Relaxed point defects in Zr20Pd3Ge9 (P63/mcm)

Each is one defect in a periodic cell, named by the atoms that it adds and removes. Nearby atoms may have rearranged, and its site needn't be the most stable one. Unless it was free, the lattice is the bulk crystal's, which may come from another functional.

One interstitial N atom (Ge36NPd12Zr80), relaxed in r2SCAN with the lattice free:
129
Lattice="0 0 -11.2046 -8.0908 -14.0137 0 -8.0908 14.0137 0" pbc="T T T"
Zr -0.956 -1.657 -9.879
Zr -14.267 0 -9.879
Zr -0.956 1.658 -9.879
Pd -6.493 -11.247 -9.776
Zr -5.01 -8.679 -9.808
Zr -10.097 -7.019 -9.812
Ge -7.166 -6.997 -9.806
Zr -5.053 -5.235 -9.812
Ge -10.566 -4.308 -9.806
Ge -2.448 -4.242 -9.81
Ge -6.537 -2.708 -9.806
Zr -9.119 -1.759 -9.812
Ge -11.282 0 -9.81
Zr -6.159 0 -9.808
Pd -3.193 0 -9.776
Zr -9.119 1.759 -9.812
Ge -6.537 2.708 -9.806
Ge -2.448 4.242 -9.81
Ge -10.566 4.309 -9.806
Zr -5.053 5.236 -9.812
Zr -10.097 7.019 -9.812
Ge -7.166 6.997 -9.806
Zr -5.01 8.679 -9.808
Pd -6.493 11.248 -9.776
Zr -8.092 -9.324 -8.413
Zr -8.09 -4.671 -8.408
Zr -12.118 -2.343 -8.413
Zr -4.059 -2.346 -8.413
Zr -12.118 2.343 -8.413
Zr -4.059 2.347 -8.413
Zr -8.09 4.671 -8.408
Zr -8.092 9.324 -8.413
Zr -7.091 -12.283 -7.016
Ge -5.631 -9.755 -7.012
Ge -9.012 -7 -7.008
Zr -6.08 -7.015 -7.008
Zr -3.071 -5.321 -7.008
Zr -11.125 -5.24 -7.008
Ge -5.612 -4.305 -7.008
Ge -9.645 -2.708 -7.008
Pd -1.574 -2.728 -7.017
Zr -7.065 -1.758 -7.008
Pd -13.03 0 -7.017
Zr -10.036 0 -7.008
Ge -4.916 0 -7.012
Zr -1.997 0 -7.016
Zr -7.065 1.759 -7.008
Ge -9.645 2.709 -7.008
Pd -1.574 2.729 -7.017
Ge -5.612 4.306 -7.008
Zr -11.125 5.24 -7.008
Zr -3.071 5.322 -7.008
Ge -9.012 7 -7.008
Zr -6.08 7.015 -7.008
Ge -5.631 9.756 -7.012
Zr -7.091 12.284 -7.016
Zr -8.09 -9.318 -5.608
Zr -8.09 -4.671 -5.608
Zr -12.114 -2.348 -5.608
Zr -4.066 -2.348 -5.608
Zr -12.114 2.348 -5.608
Zr -4.066 2.348 -5.608
Zr -8.09 4.671 -5.608
Zr -8.09 9.318 -5.608
Pd -6.514 -11.285 -4.198
Zr -5.017 -8.692 -4.208
Zr -10.1 -7.015 -4.207
Ge -7.168 -7 -4.207
Zr -5.055 -5.24 -4.207
Ge -10.567 -4.305 -4.207
Ge -2.457 -4.258 -4.204
Ge -6.534 -2.708 -4.207
Zr -9.114 -1.758 -4.207
Zr -0.998 -1.73 -4.2
Zr -14.183 0 -4.2
Ge -11.263 0 -4.204
Zr -6.144 0 -4.208
Pd -3.149 0 -4.198
Zr -0.998 1.73 -4.2
Zr -9.114 1.759 -4.207
Ge -6.534 2.709 -4.207
Ge -10.567 4.306 -4.207
Ge -2.457 4.258 -4.204
Zr -5.055 5.24 -4.207
Zr -10.1 7.015 -4.207
Ge -7.168 7 -4.207
Zr -5.017 8.692 -4.208
Pd -6.514 11.286 -4.198
Zr -8.088 -9.324 -2.802
Zr -8.09 -4.671 -2.807
Zr -12.12 -2.346 -2.802
Zr -4.061 -2.343 -2.802
Zr -12.12 2.347 -2.802
Zr -4.061 2.343 -2.802
Zr -8.09 4.671 -2.807
Zr -8.088 9.324 -2.802
Ge -5.641 -9.772 -1.406
Ge -9.014 -6.997 -1.409
Zr -6.082 -7.019 -1.404
Zr -3.079 -5.334 -1.408
Zr -11.127 -5.235 -1.404
Ge -5.613 -4.308 -1.409
Pd -1.596 -2.766 -1.439
Ge -9.642 -2.708 -1.409
Zr -7.06 -1.759 -1.404
Pd -12.986 0 -1.439
Zr -10.021 0 -1.408
Ge -4.897 0 -1.406
Zr -7.06 1.759 -1.404
Ge -9.642 2.708 -1.409
Pd -1.596 2.767 -1.439
Ge -5.613 4.309 -1.409
Zr -11.127 5.236 -1.404
Zr -3.079 5.335 -1.408
Ge -9.014 6.997 -1.409
Zr -6.082 7.019 -1.404
Ge -5.641 9.772 -1.406
Zr -7.133 -12.356 -1.336
Zr -1.913 0 -1.336
Zr -7.133 12.356 -1.336
Zr -8.09 -9.315 -0.005
Zr -8.09 -4.671 -0.005
Zr -12.112 -2.349 -0.005
Zr -4.068 -2.349 -0.005
N 0.001 0 -0.005
Zr -12.112 2.349 -0.005
Zr -4.068 2.349 -0.005
Zr -8.09 4.671 -0.005
Zr -8.09 9.315 -0.005
